Relaxed surfaces of SiSe (Pnma)

Miller indices refer to the conventional cell with roughly a = 10.8 Å, b = 3.6 Å, c = 4.6 Å. A slab's termination, or an adsorbate's site, needn't be the most stable one. Unless it was free, the lattice is the bulk crystal's, which may come from another functional.

A (210) slab (16 Se and 16 Si atoms), relaxed in r2SCAN+rVV10 with the first 12 atoms held:
32
Lattice="4.6261 0 0 0 12.7395 0 0 0 25.7134" pbc="T T F"
Se 2.566 4.806 11.215
Se 4.374 11.175 11.215
Se 0.252 2.074 11.527
Se 2.061 8.444 11.527
Si 1.881 0.776 12.821
Si 0.432 7.146 12.821
Si 4.194 4.066 12.893
Si 2.745 10.435 12.893
Se 2.566 2.767 14.187
Se 4.374 9.137 14.187
Se 0.252 0.036 14.498
Se 2.061 6.406 14.498
Si 3.142 2.554 7.871
Si 3.798 8.924 7.871
Se 4.353 0.582 8.215
Se 2.586 6.951 8.215
Se 0.239 4.234 8.515
Se 2.074 10.604 8.515
Si 1.745 2.995 9.87
Si 4.099 6.19 9.852
Si 0.568 9.364 9.87
Si 2.841 12.56 9.852
Si 4.058 1.847 15.844
Si 2.881 8.217 15.844
Si 0.528 5.021 15.861
Si 1.786 11.391 15.861
Se 2.552 0.608 17.199
Se 4.387 6.977 17.199
Se 2.04 4.26 17.498
Se 0.273 10.63 17.498
Si 0.829 2.288 17.843
Si 1.485 8.657 17.843

A (011) slab (16 Se and 16 Si atoms), relaxed in r2SCAN+rVV10:
32
Lattice="5.8637 0 0 0 10.5054 0 0 0 24.1595" pbc="T T F"
Se 0.299 1.546 6.974
Se 3.231 3.707 6.974
Si 3.754 1.342 7.465
Si 0.823 3.911 7.465
Si 4.237 5.415 8.39
Si 1.306 10.344 8.39
Se 2.287 6.717 8.698
Se 5.219 9.041 8.698
Se 3.847 1.64 9.915
Se 0.916 3.612 9.915
Si 1.485 1.319 10.37
Si 4.417 3.934 10.37
Si 2.365 6.458 11.014
Si 5.296 9.3 11.014
Se 5.765 6.804 11.419
Se 2.833 8.954 11.419
Se 1.474 1.551 12.741
Se 4.406 3.701 12.741
Si 4.874 1.205 13.146
Si 1.942 4.047 13.146
Si 5.754 6.571 13.79
Si 2.822 9.187 13.79
Se 3.391 6.893 14.245
Se 0.459 8.865 14.245
Se 4.951 1.464 15.462
Se 2.019 3.788 15.462
Si 3.001 0.162 15.769
Si 0.069 5.091 15.769
Si 3.484 6.595 16.694
Si 0.552 9.164 16.694
Se 1.076 6.798 17.185
Se 4.008 8.96 17.185
